Relaxed surfaces of RaLaSiN2O2H (Pnma)

Miller indices refer to the conventional cell with roughly a = 7.5 Å, b = 5.8 Å, c = 10.2 Å. A slab's termination, or an adsorbate's site, needn't be the most stable one. Unless it was free, the lattice is the bulk crystal's, which may come from another functional.

A (100) slab (8 H, 8 La, 16 N, 16 O, 8 Ra and 8 Si atoms), relaxed in r2SCAN+rVV10 with the first 32 atoms held:
64
Lattice="5.7045 0 0 0 9.9533 0 0 0 32.0472" pbc="T T F"
N 1.426 9.06 12.218
La 1.426 1.855 12.29
H 4.278 1.825 12.552
Ra 1.426 5.734 13.273
O 2.941 3.325 13.693
O 5.615 3.325 13.693
N 4.278 5.77 13.76
Si 1.426 9.131 13.943
Si 4.278 4.155 14.259
N 1.426 0.794 14.442
O 0.089 8.302 14.51
O 2.763 8.302 14.51
Ra 4.278 0.757 14.929
H 1.426 6.802 15.65
La 4.278 6.832 15.912
N 4.278 4.084 15.985
La 1.426 3.121 16.135
N 1.426 5.869 16.063
H 4.278 3.151 16.397
Ra 1.426 9.196 17.118
O 2.941 1.652 17.538
O 5.615 1.652 17.538
N 4.278 9.16 17.605
Si 1.426 5.799 17.788
Si 4.278 0.822 18.105
N 1.426 4.183 18.287
O 0.089 6.628 18.355
O 2.763 6.628 18.355
Ra 4.278 4.22 18.774
H 1.426 8.128 19.495
N 4.278 0.893 19.83
La 4.278 8.098 19.757
H 1.426 6.173 7.709
N 1.426 5.473 8.441
La 1.426 3.054 8.769
Ra 1.426 8.941 9.393
O 2.947 1.687 9.777
O 5.61 1.687 9.777
N 4.278 9.176 9.94
Si 1.426 5.753 10.135
Si 4.278 0.837 10.335
N 1.426 4.125 10.725
O 0.143 6.584 10.756
O 2.709 6.584 10.756
Ra 4.278 4.341 11.066
H 1.426 8.105 11.859
La 4.278 8.128 11.998
N 4.278 0.933 12.072
La 1.426 1.825 20.049
N 1.426 9.02 19.975
H 4.278 1.848 20.188
Ra 1.426 5.612 20.982
O 2.996 3.369 21.291
O 5.561 3.369 21.291
N 4.278 5.829 21.322
Si 1.426 9.116 21.713
Si 4.278 4.201 21.913
N 1.426 0.777 22.108
O 0.094 8.266 22.27
O 2.758 8.266 22.27
Ra 4.278 1.012 22.654
La 4.278 6.899 23.278
N 4.278 4.48 23.606
H 4.278 3.781 24.338

A (111) slab (12 H, 12 La, 24 N, 24 O, 12 Ra and 12 Si atoms), relaxed in r2SCAN+rVV10 with the first 38 atoms held:
96
Lattice="9.5749 0 0 3.3986 10.9571 0 0 0 28.6687" pbc="T T F"
Ra 6.826 3.767 12.122
O 3.935 4.781 12.059
H 7.947 10.396 12.178
H 5.647 6.308 12.328
O 6.261 0.966 12.447
Ra 3.369 1.98 12.385
La 9.125 0.682 12.579
O 8.616 6.241 12.89
N 5.979 7.052 12.942
Ra 9.856 8.833 13.018
N 9.067 3.196 13.688
N 2.43 6.758 13.818
O 3.173 9.445 13.829
H 8.736 4.146 13.855
Si 7.364 6.687 13.905
Si 5.919 1.13 14.076
La 6.037 9.531 14.13
N 1.278 1.11 14.187
O 2.129 3.763 14.271
O 4.668 0.068 14.398
N 5.519 2.722 14.482
La 4.158 5.258 14.539
Si 0.878 2.702 14.592
O 7.023 5.343 14.84
Si 2.831 8.101 14.764
H 11.035 10.643 14.814
N 7.765 8.03 14.851
N 7.305 0.635 14.98
Ra 9.915 5.955 15.651
N 4.217 7.736 15.727
O 11.154 8.547 15.779
La 7.247 3.15 16.09
O 10.111 2.865 16.221
Ra 3.428 1.852 16.284
H 4.548 8.48 16.34
Ra 9.546 0.064 16.547
H 2.249 4.392 16.49
O 6.261 10.008 16.609
Ra 10.142 5.791 8.111
H 8.731 8.99 8.106
O 9.979 2.811 8.28
O 11.755 8.094 8.616
Ra 3.548 10.353 8.708
La 2.785 2.59 8.81
N 8.998 8.415 8.9
H 3.14 5.937 9.016
N 2.933 5.056 9.498
O 3.321 0.455 9.636
Si 10.549 8.528 9.654
N 5.716 8.749 9.703
Si 9.35 3.038 9.814
La 5.998 0.639 10.134
N 4.712 2.967 10.098
O 8.205 1.899 10.216
N 8.998 4.65 10.194
O 5.588 5.671 10.272
Si 4.359 4.613 10.424
La 7.37 7.267 10.458
N 11.011 9.967 10.457
Si 6.172 10.108 10.544
N 1.214 2.632 10.788
O 10.392 7.279 10.76
H 1.295 1.609 10.86
Ra 3.676 7.748 11.336
O 4.812 10.7 11.362
N 7.395 9.691 11.706
La 10.64 5.102 11.895
La 9.131 9.686 16.773
N 2.8 5.097 16.962
O 5.383 4.088 17.307
Ra 6.52 7.041 17.333
H 5.503 2.222 17.809
N 5.583 1.2 17.881
O 9.379 7.509 17.909
Si 4.023 4.681 18.124
N 8.759 4.822 18.212
La 2.826 7.522 18.211
Si 5.837 10.175 18.244
O 4.608 9.118 18.396
O 8.167 1.932 18.453
La 10.374 3.192 18.535
N 10.773 10.139 18.475
N 2.085 0.864 18.571
Si 7.022 0.793 18.854
O 3.476 3.376 19.032
N 4.48 6.04 18.965
Si 9.221 6.261 19.014
N 7.263 9.732 19.171
H 7.056 8.851 19.652
N 10.772 6.374 19.769
La 4.012 1.241 19.859
Ra 6.648 4.435 19.96
O 8.016 6.695 20.053
O 6.393 1.02 20.389
H 11.04 5.799 20.563
Ra 9.628 8.998 20.558

A (210) slab (16 H, 16 La, 32 N, 32 O, 16 Ra and 16 Si atoms), relaxed in r2SCAN+rVV10 with the first 52 atoms held:
128
Lattice="9.9533 0 0 0 13.7586 0 0 0 29.2511" pbc="T T F"
N 0.893 3.31 12.267
La 8.098 3.269 12.327
La 6.832 10.148 12.327
N 4.084 10.189 12.267
Si 9.131 6.683 12.366
Si 5.799 13.562 12.366
O 6.628 1.229 12.643
O 8.302 8.108 12.643
Ra 5.734 6.308 12.921
Ra 9.196 13.188 12.921
Ra 4.22 2.72 13.142
Ra 0.757 9.599 13.142
O 1.652 0.92 13.42
O 3.325 7.8 13.42
Si 0.822 2.346 13.697
La 1.855 5.759 13.736
Si 4.155 9.225 13.697
La 3.121 12.639 13.736
N 9.06 5.719 13.796
N 5.869 12.598 13.796
N 9.16 2.067 14.111
H 8.128 5.488 14.138
N 5.77 8.946 14.111
H 6.802 12.367 14.138
O 6.628 3.742 14.337
O 8.302 10.621 14.337
O 1.652 3.137 14.914
O 3.325 10.017 14.914
H 3.151 1.391 15.113
N 4.183 4.813 15.14
H 1.825 8.271 15.113
N 0.794 11.692 15.14
La 6.832 1.12 15.515
N 4.084 1.161 15.455
N 0.893 8.04 15.455
La 8.098 7.999 15.515
Si 5.799 4.534 15.554
Si 9.131 11.413 15.554
O 6.628 5.959 15.831
O 8.302 12.838 15.831
Ra 9.196 4.159 16.109
Ra 5.734 11.039 16.109
Ra 0.757 0.571 16.33
Ra 4.22 7.45 16.33
O 1.652 5.65 16.608
O 3.325 12.53 16.608
Si 4.155 0.197 16.885
La 3.121 3.61 16.924
Si 0.822 7.076 16.885
La 1.855 10.489 16.924
N 5.869 3.569 16.985
N 9.06 10.449 16.985
H 3.869 5.549 8.339
H 1.107 12.428 8.339
O 7.91 0.843 8.399
O 7.02 7.722 8.399
N 0.576 2.174 8.932
N 4.401 9.054 8.932
Si 8.898 1.915 9.204
Si 6.032 8.794 9.204
N 3.878 5.714 9.341
N 1.099 12.594 9.341
O 8.041 3.367 9.362
La 6.739 5.525 9.392
O 6.889 10.246 9.362
La 8.191 12.405 9.392
Ra 5.612 1.727 9.671
Ra 0.842 4.673 9.688
Ra 9.318 8.606 9.671
Ra 4.134 11.553 9.688
O 3.218 3.091 10.274
O 1.759 9.971 10.274
La 1.611 1.095 10.604
Si 4.032 4.506 10.552
La 3.365 7.974 10.604
Si 0.945 11.385 10.552
N 8.91 1.16 10.812
N 6.02 8.039 10.812
N 5.66 4.142 10.922
N 9.27 11.022 10.922
H 7.994 0.849 11.136
O 8.279 5.885 11.139
H 6.936 7.728 11.136
O 6.651 12.764 11.139
N 4.208 0.068 11.869
O 3.334 5.232 11.87
N 0.769 6.947 11.869
O 1.643 12.112 11.87
H 1.814 3.636 11.979
H 3.162 10.515 11.979
H 6.791 3.244 17.272
H 8.139 10.123 17.272
O 8.311 1.647 17.381
N 9.185 6.812 17.382
O 6.619 8.526 17.381
N 5.745 13.691 17.382
O 3.302 0.995 18.113
H 3.017 6.03 18.115
O 1.674 7.874 18.113
H 1.959 12.91 18.115
N 0.684 2.737 18.329
N 4.293 9.616 18.329
N 3.934 5.719 18.439
N 1.043 12.599 18.439
La 6.588 5.784 18.647
La 8.342 12.664 18.647
Si 9.009 2.373 18.699
Si 5.921 9.253 18.699
O 8.194 3.788 18.977
O 6.736 10.667 18.977
Ra 5.819 2.206 19.563
Ra 0.636 5.153 19.58
Ra 9.111 9.085 19.563
Ra 4.341 12.032 19.58
N 8.854 1.165 19.91
La 1.762 1.354 19.859
O 3.064 3.513 19.889
N 6.075 8.044 19.91
La 3.215 8.233 19.859
O 1.913 10.392 19.889
Si 3.922 4.965 20.047
Si 1.055 11.844 20.047
N 5.552 4.705 20.319
N 9.378 11.584 20.319
H 8.846 1.331 20.912
O 2.933 6.036 20.852
H 6.084 8.21 20.912
O 2.043 12.916 20.852

A (111) slab (20 H, 20 La, 40 N, 40 O, 20 Ra and 20 Si atoms), relaxed in r2SCAN+rVV10 with the first 64 atoms held:
160
Lattice="9.5749 0 0 3.3986 10.9571 0 0 0 36.9923" pbc="T T F"
O 4.668 0.068 14.398
N 5.519 2.722 14.482
La 4.158 5.258 14.539
Si 0.878 2.702 14.592
O 7.023 5.343 14.84
Si 2.831 8.101 14.764
H 11.035 10.643 14.814
N 7.765 8.03 14.851
N 7.305 0.635 14.98
Ra 9.915 5.955 15.651
N 4.217 7.736 15.727
O 11.154 8.547 15.779
La 7.247 3.15 16.09
O 10.111 2.865 16.221
Ra 3.428 1.852 16.284
H 4.548 8.48 16.34
Ra 9.546 0.064 16.547
H 2.249 4.392 16.49
O 6.261 10.008 16.609
La 9.125 9.723 16.741
O 5.218 4.326 17.051
N 2.58 5.137 17.103
Ra 6.457 6.918 17.18
N 5.668 1.28 17.85
H 5.337 2.23 18.017
N 8.607 4.843 17.98
O 9.349 7.53 17.99
Si 3.966 4.771 18.067
Si 5.919 10.171 18.238
La 2.639 7.615 18.292
N 10.853 10.151 18.349
O 8.306 1.847 18.432
N 2.12 0.806 18.644
O 4.668 9.11 18.56
La 10.335 3.342 18.7
Si 7.054 0.786 18.754
Si 9.008 6.186 18.926
O 3.625 3.428 19.002
N 4.367 6.115 19.012
H 7.636 8.727 18.976
N 7.305 9.677 19.142
Ra 6.516 4.039 19.812
N 10.393 5.82 19.889
O 7.756 6.632 19.941
La 3.848 1.234 20.252
O 6.713 0.95 20.383
Ra 3.428 10.893 20.445
H 10.725 6.565 20.502
H 8.425 2.477 20.652
Ra 9.546 9.105 20.709
O 2.862 8.092 20.771
La 5.727 7.807 20.902
O 1.819 2.41 21.213
N 8.757 3.221 21.265
Ra 3.059 5.002 21.342
N 5.668 10.322 22.012
N 5.208 2.927 22.142
H 1.938 0.314 22.179
Si 10.142 2.856 22.229
O 5.95 5.614 22.152
Si 12.096 8.255 22.4
La 8.815 5.699 22.454
N 7.455 8.236 22.511
O 8.306 10.889 22.594
Ra 10.2 5.785 8.105
H 8.761 8.991 8.08
O 10.025 2.746 8.263
O 11.758 8.117 8.592
La 2.833 2.555 8.777
Ra 3.506 10.456 8.757
H 3.269 5.89 8.906
N 8.999 8.441 8.901
N 2.993 5.037 9.401
O 3.236 0.403 9.538
Si 10.561 8.522 9.643
Si 9.423 2.995 9.801
N 5.75 8.707 9.764
N 4.724 2.92 10.123
La 5.869 0.51 10.221
O 8.313 1.841 10.243
N 9.043 4.608 10.16
Si 4.338 4.565 10.426
O 5.579 5.636 10.361
La 7.393 7.27 10.438
N 11.014 9.938 10.483
Si 6.178 10.106 10.555
O 10.393 7.248 10.726
N 1.297 2.642 10.773
H 1.369 1.626 10.898
Ra 3.666 7.726 11.298
O 4.863 10.673 11.43
N 7.549 9.83 11.6
Ra 6.947 3.771 11.938
La 10.665 5.074 11.893
O 3.773 4.714 12.01
H 5.662 6.368 12.307
H 7.737 10.398 12.426
O 6.315 0.951 12.476
Ra 3.372 2.011 12.509
La 9.116 0.668 12.591
O 8.541 6.255 12.841
N 5.89 7.061 13.024
Ra 9.842 8.802 12.987
N 9.109 3.215 13.647
N 2.417 6.753 13.831
O 3.17 9.437 13.809
H 8.684 4.114 13.878
Si 7.333 6.686 13.905
Si 5.924 1.133 14.098
N 1.264 1.104 14.188
La 5.981 9.473 14.168
O 2.155 3.742 14.322
O 10.818 7.215 22.67
La 6.993 1.484 22.824
N 11.709 9.853 22.804
Si 7.05 9.824 22.895
Si 5.64 4.271 23.087
H 4.289 6.843 23.114
O 9.803 1.52 23.183
N 10.556 4.204 23.161
N 3.865 7.742 23.346
Ra 3.131 2.155 24.006
N 7.083 3.896 23.968
O 4.432 4.702 24.152
La 3.858 10.289 24.402
Ra 9.602 8.946 24.484
O 6.658 10.006 24.516
H 5.236 0.559 24.566
H 7.311 4.589 24.685
O 9.2 6.243 24.982
La 2.309 5.883 25.099
Ra 6.026 7.187 25.055
N 5.425 1.127 25.392
O 8.111 0.284 25.563
Ra 9.308 3.231 25.694
H 11.604 9.331 26.094
N 11.676 8.315 26.22
O 2.58 3.709 26.266
Si 6.796 0.851 26.438
N 1.96 1.019 26.51
La 5.581 3.687 26.554
O 7.395 5.321 26.631
Si 8.636 6.392 26.566
O 4.661 9.116 26.75
N 3.931 6.349 26.832
La 7.104 10.447 26.771
N 8.249 8.037 26.869
N 7.223 2.25 27.229
Si 3.55 7.962 27.192
Si 2.412 2.435 27.35
O 9.738 10.554 27.455
N 9.98 5.92 27.591
N 3.975 2.517 28.092
H 9.704 5.067 28.086
Ra 9.468 0.501 28.236
La 10.14 8.402 28.215
O 1.215 2.84 28.401
O 2.948 8.211 28.73
H 4.213 1.966 28.912
Ra 2.774 5.172 28.888

A (210) slab (24 H, 24 La, 48 N, 48 O, 24 Ra and 24 Si atoms), relaxed in r2SCAN+rVV10 with the first 64 atoms held:
192
Lattice="9.9533 0 0 0 13.7586 0 0 0 35.6278" pbc="T T F"
O 1.652 3.137 14.914
O 3.325 10.017 14.914
H 3.151 1.391 15.113
N 4.183 4.813 15.14
H 1.825 8.271 15.113
N 0.794 11.692 15.14
La 6.832 1.12 15.515
N 4.084 1.161 15.455
N 0.893 8.04 15.455
La 8.098 7.999 15.515
Si 5.799 4.534 15.554
Si 9.131 11.413 15.554
O 6.628 5.959 15.831
O 8.302 12.838 15.831
Ra 9.196 4.159 16.109
Ra 5.734 11.039 16.109
Ra 0.757 0.571 16.33
Ra 4.22 7.45 16.33
O 1.652 5.65 16.608
O 3.325 12.53 16.608
Si 4.155 0.197 16.885
La 3.121 3.61 16.924
Si 0.822 7.076 16.885
La 1.855 10.489 16.924
N 5.869 3.569 16.985
N 9.06 10.449 16.985
H 6.802 3.339 17.327
N 9.16 6.797 17.299
H 8.128 10.218 17.327
N 5.77 13.676 17.299
O 8.302 1.593 17.525
O 6.628 8.472 17.525
O 3.325 0.988 18.103
O 1.652 7.868 18.103
N 0.794 2.664 18.328
H 3.151 6.122 18.301
N 4.183 9.543 18.328
H 1.825 13.001 18.301
N 4.084 5.891 18.643
N 0.893 12.77 18.643
Si 9.131 2.385 18.742
La 6.832 5.85 18.704
Si 5.799 9.264 18.742
La 8.098 12.73 18.704
O 8.302 3.81 19.02
O 6.628 10.689 19.02
Ra 5.734 2.01 19.298
Ra 9.196 8.89 19.298
Ra 0.757 5.301 19.519
Ra 4.22 12.18 19.519
O 3.325 3.501 19.797
O 1.652 10.381 19.797
La 1.855 1.461 20.112
Si 4.155 4.927 20.074
La 3.121 8.34 20.112
Si 0.822 11.806 20.074
N 9.06 1.42 20.173
N 5.869 8.3 20.173
H 8.128 1.19 20.515
N 5.77 4.648 20.488
H 6.802 8.069 20.515
N 9.16 11.527 20.488
O 8.302 6.323 20.713
O 6.628 13.202 20.713
H 3.831 5.489 8.318
H 1.146 12.368 8.318
O 7.908 0.812 8.389
O 7.022 7.692 8.389
N 0.591 2.115 8.923
N 4.386 8.995 8.923
Si 8.922 1.841 9.217
Si 6.008 8.72 9.217
N 3.811 5.676 9.315
N 1.166 12.556 9.315
La 6.724 5.522 9.407
La 8.206 12.401 9.407
O 8.052 3.273 9.463
O 6.878 10.153 9.463
Ra 5.575 1.762 9.595
Ra 0.823 4.623 9.604
Ra 9.355 8.642 9.595
Ra 4.154 11.503 9.604
O 3.163 3.111 10.358
O 1.814 9.99 10.358
La 1.639 0.993 10.609
Si 4.012 4.518 10.567
La 3.337 7.873 10.609
Si 0.964 11.398 10.567
N 8.964 1.012 10.794
N 5.966 7.891 10.794
N 5.641 4.151 10.905
N 9.289 11.03 10.905
H 8.028 0.79 11.139
O 8.331 5.795 11.1
H 6.902 7.669 11.139
O 6.598 12.675 11.1
N 4.143 0.074 11.729
N 0.833 6.953 11.729
H 1.732 3.487 11.843
H 3.245 10.367 11.843
O 3.377 5.304 11.877
O 1.599 12.184 11.877
La 8.093 3.186 12.24
Si 9.192 6.705 12.215
La 6.837 10.065 12.24
Si 5.738 13.584 12.215
O 6.534 1.296 12.334
N 0.82 3.442 12.302
O 8.396 8.175 12.334
N 4.157 10.322 12.302
Ra 5.742 6.294 13.021
Ra 9.188 13.173 13.021
Ra 4.182 2.714 13.147
Ra 0.794 9.593 13.147
O 1.636 0.984 13.351
O 3.34 7.863 13.351
La 1.819 5.756 13.647
La 3.157 12.635 13.647
Si 0.793 2.386 13.687
Si 4.184 9.265 13.687
N 9.075 5.952 13.782
N 5.855 12.831 13.782
H 8.251 5.366 13.917
H 6.679 12.246 13.917
N 9.137 2.065 14.116
N 5.793 8.944 14.116
O 6.639 3.749 14.329
O 8.291 10.628 14.329
O 3.314 5.712 21.299
O 1.663 12.591 21.299
N 4.16 0.516 21.512
N 0.816 7.395 21.512
H 1.703 4.094 21.711
H 3.274 10.973 21.711
N 0.878 3.509 21.846
N 4.099 10.388 21.846
Si 5.77 0.195 21.941
Si 9.16 7.074 21.941
La 8.134 3.704 21.981
La 6.796 10.584 21.981
O 6.613 1.597 22.277
O 8.317 8.477 22.277
Ra 5.771 6.746 22.481
Ra 9.159 13.626 22.481
Ra 4.211 3.167 22.606
Ra 0.766 10.046 22.606
O 1.557 1.285 23.294
N 9.133 6.018 23.325
O 3.419 8.165 23.294
N 5.797 12.897 23.325
Si 0.761 2.755 23.413
La 1.861 6.275 23.388
Si 4.215 9.635 23.413
La 3.116 13.154 23.388
O 6.576 4.156 23.751
H 8.222 5.973 23.785
O 8.354 11.036 23.751
H 6.708 12.853 23.785
N 9.12 2.507 23.899
N 5.81 9.387 23.899
H 3.051 1.791 24.489
O 1.622 3.665 24.528
H 1.926 8.671 24.489
O 3.355 10.545 24.528
N 4.312 5.31 24.723
N 0.665 12.189 24.723
N 3.987 1.569 24.834
N 0.99 8.448 24.834
La 6.616 1.588 25.018
La 8.314 8.467 25.018
Si 5.941 4.942 25.061
Si 8.989 11.822 25.061
O 6.791 6.35 25.27
O 8.139 13.229 25.27
Ra 0.598 0.819 26.033
Ra 9.13 4.837 26.023
Ra 4.378 7.698 26.033
Ra 5.8 11.716 26.023
La 3.23 3.939 26.221
O 1.901 6.187 26.165
La 1.747 10.818 26.221
O 3.075 13.066 26.165
N 6.143 3.784 26.313
N 8.787 10.663 26.313
Si 3.945 0.74 26.411
Si 1.031 7.62 26.411
N 5.568 0.466 26.705
N 9.362 7.345 26.705
O 2.932 1.769 27.239
O 2.045 8.648 27.239
H 6.123 3.971 27.31
H 8.807 10.851 27.31

A (100) slab (12 H, 12 La, 24 N, 24 O, 12 Ra and 12 Si atoms), relaxed in r2SCAN+rVV10 with the first 38 atoms held:
96
Lattice="5.7045 0 0 0 9.9533 0 0 0 39.7373" pbc="T T F"
H 1.426 6.802 15.65
La 4.278 6.832 15.912
N 4.278 4.084 15.985
La 1.426 3.121 16.135
N 1.426 5.869 16.063
H 4.278 3.151 16.397
Ra 1.426 9.196 17.118
O 2.941 1.652 17.538
O 5.615 1.652 17.538
N 4.278 9.16 17.605
Si 1.426 5.799 17.788
Si 4.278 0.822 18.105
N 1.426 4.183 18.287
O 0.089 6.628 18.355
O 2.763 6.628 18.355
Ra 4.278 4.22 18.774
H 1.426 8.128 19.495
N 4.278 0.893 19.83
La 4.278 8.098 19.757
N 1.426 9.06 19.908
La 1.426 1.855 19.98
H 4.278 1.825 20.242
Ra 1.426 5.734 20.963
O 2.941 3.325 21.383
O 5.615 3.325 21.383
N 4.278 5.77 21.45
Si 1.426 9.131 21.633
Si 4.278 4.155 21.95
N 1.426 0.794 22.132
O 0.089 8.302 22.2
O 2.763 8.302 22.2
Ra 4.278 0.757 22.619
H 1.426 6.802 23.34
La 4.278 6.832 23.602
N 4.278 4.084 23.675
La 1.426 3.121 23.826
N 1.426 5.869 23.753
H 4.278 3.151 24.087
H 1.426 6.221 7.729
N 1.426 5.518 8.457
La 1.426 3.09 8.776
Ra 1.426 8.985 9.378
O 2.948 1.703 9.74
O 5.609 1.703 9.74
N 4.278 9.205 9.948
Si 1.426 5.782 10.152
Si 4.278 0.873 10.321
N 1.426 4.154 10.737
O 0.143 6.614 10.776
O 2.709 6.614 10.776
Ra 4.278 4.364 11.061
H 1.426 8.125 11.838
La 4.278 8.139 11.974
N 4.278 1.022 12.059
N 1.426 9.084 12.191
La 1.426 1.841 12.349
H 4.278 1.946 12.489
Ra 1.426 5.752 13.308
O 2.942 3.315 13.699
O 5.615 3.315 13.699
N 4.278 5.751 13.752
Si 1.426 9.128 13.933
Si 4.278 4.145 14.261
N 1.426 0.786 14.455
O 0.094 8.301 14.502
O 2.758 8.301 14.502
Ra 4.278 0.752 14.896
Ra 1.426 9.201 24.841
O 2.946 1.652 25.236
O 5.61 1.652 25.236
N 4.278 9.168 25.283
Si 1.426 5.808 25.477
Si 4.278 0.826 25.804
N 1.426 4.202 25.985
O 0.089 6.638 26.038
O 2.763 6.638 26.038
Ra 4.278 4.202 26.429
H 1.426 8.008 27.248
La 4.278 8.112 27.389
N 4.278 0.869 27.547
N 1.426 8.931 27.679
La 1.426 1.815 27.763
H 4.278 1.828 27.899
Ra 1.426 5.589 28.677
O 2.996 3.339 28.961
O 5.561 3.339 28.961
N 4.278 5.799 29
Si 1.426 9.081 29.416
Si 4.278 4.171 29.586
N 1.426 0.748 29.789
O 0.095 8.251 29.997
O 2.757 8.251 29.997
Ra 4.278 0.968 30.359
La 4.278 6.863 30.961
N 4.278 4.435 31.28
H 4.278 3.732 32.009
